Relaxed surfaces of BaSrAlNbO6 (F-43m)

Miller indices refer to the conventional cell with roughly a = 7.9 Å. A slab's termination, or an adsorbate's site, needn't be the most stable one. Unless it was free, the lattice is the bulk crystal's, which may come from another functional.

A (110) slab (8 Al, 8 Ba, 8 Nb, 48 O and 8 Sr atoms), relaxed in r2SCAN:
80
Lattice="9.6587 0 0 3.2196 9.1063 0 0 0 26.9914" pbc="T T F"
O 8.781 1.101 7.902
O 7.027 3.344 7.995
O 5.605 5.658 7.952
O 3.925 7.998 7.999
Ba 1.457 1.234 9.007
Nb 7.757 2.054 9.01
O 9.99 3.689 8.96
Ba 8.033 5.523 9.011
Nb 4.924 6.915 9.034
O 6.22 0.804 9.092
O 6.598 8.13 9.057
O 3.093 5.577 9.197
Sr 11.538 7.998 9.331
Sr 4.917 3.688 9.356
Al 11.298 4.641 9.612
Al 7.955 9.094 9.656
O 3.958 1.305 10.507
O 10.422 5.882 10.525
O 8.865 1.132 10.633
O 7.234 3.393 10.695
O 2.35 3.48 10.746
O 5.715 5.712 10.704
O 4.062 8.011 10.749
O 8.681 7.971 10.775
Al 9.663 0.034 11.999
Sr 9.528 3.319 11.954
Al 6.466 4.559 12.017
O 1.587 1.153 12.077
Ba 6.454 1.165 12.081
Nb 3.2 2.303 12.125
O 4.847 3.446 12.077
O 8.083 5.616 12.088
Ba 3.294 5.759 12.06
Nb 9.641 6.815 12.116
Sr 6.333 7.889 12.091
O 11.276 8.007 12.062
O 4.035 1.082 13.417
O 8.859 1.165 13.383
O 10.521 5.65 13.426
O 5.673 5.713 13.441
O 2.46 3.423 13.54
O 7.224 3.454 13.497
O 3.993 8.005 13.548
O 8.882 7.967 13.518
Ba 1.647 1.147 14.848
O 6.381 1.178 14.836
Nb 8.047 2.257 14.804
Nb 4.846 6.79 14.844
Al 4.85 0.005 14.935
O 9.704 3.394 14.876
Al 1.649 4.547 14.935
O 3.236 5.666 14.884
Ba 8.145 5.716 14.894
Sr 11.156 7.883 14.854
O 6.485 7.966 14.873
Sr 4.712 3.315 14.983
O 8.804 0.941 16.126
O 4.005 1.132 16.236
O 5.686 5.607 16.225
O 10.524 5.701 16.204
O 2.423 3.421 16.296
O 8.905 8.026 16.252
O 7.41 3.296 16.397
O 4.188 7.844 16.467
Al 6.547 4.531 17.337
Al 12.838 9.02 17.279
Sr 9.788 3.656 17.617
Sr 6.737 7.931 17.591
O 1.197 1.071 17.84
O 7.92 5.58 17.757
Ba 6.274 1.165 17.928
Nb 2.91 2.064 17.919
Ba 3.279 5.504 17.945
Nb 9.788 6.88 17.918
O 11.481 8.065 17.886
O 5.217 3.617 17.992
O 3.872 0.929 18.93
O 2.377 3.35 19.033
O 10.481 5.582 18.955
O 8.822 7.935 18.999

A (110) slab (4 Al, 4 Ba, 4 Nb, 24 O and 4 Sr atoms), relaxed in r2SCAN with the first 20 atoms held:
40
Lattice="5.5764 0 0 0 7.8863 0 0 0 25.578" pbc="T T F"
O 1.375 0 10.727
O 4.202 0 10.727
O 1.413 3.943 10.688
O 4.163 3.943 10.688
Al 0 0 12.102
O 0 1.944 12.102
Sr 2.788 1.972 12.102
Nb 0 3.943 12.102
O 0 5.942 12.102
Ba 2.788 5.915 12.102
O 1.375 0 13.476
O 4.202 0 13.476
O 1.413 3.943 13.515
O 4.163 3.943 13.515
Nb 2.788 0 14.89
Ba 0 1.972 14.89
O 2.788 1.999 14.89
Al 2.788 3.943 14.89
Sr 0 5.915 14.89
O 2.788 5.888 14.89
O 2.1 3.935 7.696
O 3.476 3.935 7.696
O 1.354 7.881 8.01
O 4.222 7.881 8.01
Ba 0 2.047 8.617
Nb 2.788 0.052 9.144
Sr 0 6.222 9.194
O 2.788 2.06 9.445
O 2.788 5.848 9.437
Al 2.788 3.976 9.481
O 1.419 0.025 16.433
O 4.157 0.025 16.433
O 1.612 3.928 16.493
O 3.964 3.928 16.493
Nb 0 3.932 17.45
Al 0 0.021 17.584
Sr 2.788 1.898 17.577
O 0 5.907 17.554
O 0 1.979 17.694
Ba 2.788 6.021 17.949

A (100) slab (3 Al, 3 Ba, 3 Nb, 18 O and 3 Sr atoms), relaxed in r2SCAN with the first 10 atoms held:
30
Lattice="5.5764 0 0 0 5.5764 0 0 0 25.6851" pbc="T T F"
O 2.788 2.788 11.843
O 0 0 11.898
Sr 2.788 0 11.87
Ba 0 2.788 11.87
Al 0 0 13.842
O 1.375 1.375 13.842
O 4.202 1.375 13.842
Nb 2.788 2.788 13.842
O 1.375 4.202 13.842
O 4.202 4.202 13.842
O 0 0 7.907
Ba 2.788 0 7.867
O 2.788 2.788 7.937
Sr 0 2.788 8.151
Al 2.788 2.788 9.81
Nb 0 0 9.883
O 1.414 1.408 9.879
O 4.162 1.408 9.879
O 1.414 4.169 9.879
O 4.162 4.169 9.879
O 0 0 15.817
O 2.788 2.788 15.838
Ba 2.788 0 15.879
Sr 0 2.788 15.956
Nb 0 0 17.713
Al 2.788 2.788 17.667
O 1.394 1.419 17.803
O 4.182 1.419 17.803
O 1.394 4.158 17.803
O 4.182 4.158 17.803

A (210) slab (12 Al, 12 Ba, 12 Nb, 72 O and 12 Sr atoms), relaxed in r2SCAN with the first 60 atoms held:
120
Lattice="9.6587 0 0 -3.2196 14.3983 0 0 0 27.2988" pbc="T T F"
O -0.794 4.674 11.427
O 2.426 11.874 11.427
O 2.404 1.055 11.451
O 7.233 1.085 11.476
Nb 3.22 2.88 11.451
O 4.036 4.704 11.451
Al 4.829 6.479 11.451
O 0.794 8.284 11.476
O 5.623 8.254 11.451
Nb 6.439 10.079 11.451
O -2.404 11.903 11.451
Al -1.61 13.678 11.451
O 4.852 2.15 12.345
Sr 0 2.16 12.333
Ba 1.61 5.759 12.333
O 6.417 5.769 12.321
O -1.588 9.349 12.345
Sr 3.22 9.359 12.333
O -0.022 12.968 12.321
Ba 4.829 12.958 12.333
Al 6.439 1.44 13.215
O 2.404 3.245 13.239
O 7.233 3.215 13.215
Nb 8.049 5.039 13.215
O 4.036 6.834 13.19
O -0.794 6.864 13.215
Al 0 8.639 13.215
O 0.794 10.414 13.215
O 5.623 10.444 13.239
Nb 1.61 12.239 13.215
O -2.404 14.033 13.19
O 2.426 14.063 13.215
Ba 3.22 0.72 14.096
O 8.027 0.73 14.084
O 0.022 4.31 14.108
Sr 4.829 4.319 14.096
O 1.588 7.929 14.084
Ba 6.439 7.919 14.096
Sr -1.61 11.519 14.096
O 3.242 11.509 14.108
Nb 0 0 14.978
O 0.816 1.825 14.978
O 5.645 1.795 14.954
Al 1.61 3.6 14.978
O 2.404 5.375 14.978
O 7.233 5.404 15.002
Nb 3.22 7.199 14.978
O -0.794 8.994 14.954
O 4.036 9.024 14.978
Al 4.829 10.799 14.978
O 0.794 12.603 15.002
O 5.623 12.574 14.978
O 3.197 2.89 15.848
O 6.417 10.089 15.848
Ba 8.049 2.88 15.86
Sr 0 6.479 15.86
O 4.852 6.469 15.872
Ba 1.61 10.079 15.86
O -1.588 13.668 15.872
Sr 3.22 13.678 15.86
O 9.062 0.205 8.048
O 2.627 7.402 8.054
Ba 1.735 1.217 8.808
Ba 4.956 8.42 8.808
O 6.41 1.321 8.884
O -0.026 8.519 8.882
Sr 3.233 5.218 9.085
Sr 6.452 12.418 9.084
Nb 8.047 0.826 9.469
O 8.891 2.746 9.474
O 0.692 5.854 9.498
Nb 1.609 8.028 9.471
O 2.453 9.941 9.477
O 3.912 13.052 9.493
O 3.884 2.647 9.66
O 5.55 6.143 9.707
O 7.108 9.835 9.662
O -0.889 13.341 9.705
Al 0.094 4.262 9.962
Al 3.314 11.462 9.964
Ba 6.358 3.639 10.378
Ba -0.08 10.845 10.386
O 1.566 3.54 10.542
O 4.786 10.734 10.535
O 0 0.036 10.639
Sr 4.936 0.12 10.589
Sr -1.506 7.328 10.579
O 3.218 7.233 10.651
O 8.726 0.403 16.648
Al 6.511 5.76 16.587
Al 0.08 12.893 16.611
O 3.991 11.072 16.715
O 3.976 0.279 16.814
O 5.647 4.112 16.807
O 2.461 7.474 16.819
O 7.058 7.497 16.789
O -0.867 11.26 16.788
Nb 4.805 2.062 16.937
O 0.84 4.119 16.92
Nb -1.648 9.421 16.871
O -0.017 8.477 17.498
Sr 4.973 8.835 17.611
O 1.473 12.204 17.637
O 6.531 1.465 17.714
Ba 3.407 4.97 17.686
O 8.014 5.196 17.707
Sr 1.495 1.568 17.867
Al 1.49 8.05 18.224
Al 7.923 0.453 18.277
O 3.8 2.544 18.398
O 7.12 9.701 18.438
Nb 3.183 11.454 18.388
Ba 6.556 12.267 18.379
O 3.926 13.259 18.354
Nb 0.024 4.864 18.495
O 2.397 9.516 18.563
O 1.148 6.394 18.903
O 9.423 0.433 19.115
O 4.539 10.883 19.447
O 0.178 3.518 19.592

A (211) slab (7 Al, 7 Ba, 7 Nb, 42 O and 7 Sr atoms), relaxed in r2SCAN with the first 26 atoms held:
70
Lattice="5.5764 0 0 0 13.6594 0 0 0 27.0907" pbc="T T F"
Nb 2.788 2.277 11.936
Sr 2.788 5.691 11.936
Al 2.788 9.106 11.936
O 0 12.537 11.913
Ba 2.788 12.521 11.936
O 0 5.676 11.958
O 1.413 10.229 12.729
O 4.163 10.229 12.729
O 1.375 3.431 12.752
O 4.202 3.431 12.752
Sr 0 1.138 13.545
Al 0 4.553 13.545
Ba 0 7.968 13.545
O 2.788 7.984 13.523
Nb 0 11.383 13.545
O 2.788 1.123 13.568
O 1.375 5.676 14.339
O 4.202 5.676 14.339
O 1.413 12.537 14.361
O 4.163 12.537 14.361
O 0 3.431 15.133
Al 2.788 0 15.155
Ba 2.788 3.415 15.155
Nb 2.788 6.83 15.155
O 0 10.229 15.177
Sr 2.788 10.245 15.155
O 2.79 10.529 7.413
O 2.848 3.665 7.677
Sr 2.96 1.519 8.438
Ba 2.791 8.016 8.432
O 5.431 1.274 8.802
O 0.012 8.213 8.879
Nb 2.786 11.512 8.906
Al 2.805 4.697 8.991
O 1.45 5.776 9.438
O 4.14 5.789 9.447
O 4.295 12.462 9.419
O 1.33 12.563 9.384
Ba 0.023 3.399 10.13
Al 5.575 0.153 10.162
Nb 0.007 6.913 10.263
O 2.757 10.174 10.252
O 2.804 3.522 10.363
Sr 5.572 10.184 10.482
O 1.384 1.132 11.104
O 4.169 1.104 11.144
O 1.438 8.017 11.15
O 4.15 8.036 11.14
O 1.438 1.057 15.987
O 4.14 1.058 15.983
O 1.403 7.994 15.955
O 4.173 7.994 15.956
Ba 0 12.517 16.745
O 2.789 12.45 16.745
O 2.787 5.645 16.807
Sr 0 5.735 16.783
Nb 0 2.234 16.871
Al 0 8.866 16.94
O 1.44 3.347 17.658
O 4.138 3.349 17.655
O 1.318 10.173 17.722
O 4.258 10.173 17.726
Al 2.789 4.416 18.141
O 0.003 7.661 18.235
Nb 2.788 11.211 18.179
O 5.571 0.998 18.279
Sr 2.79 1.071 18.36
Ba 2.786 7.57 18.913
O 2.791 5.314 19.548
O 2.785 12.399 19.529
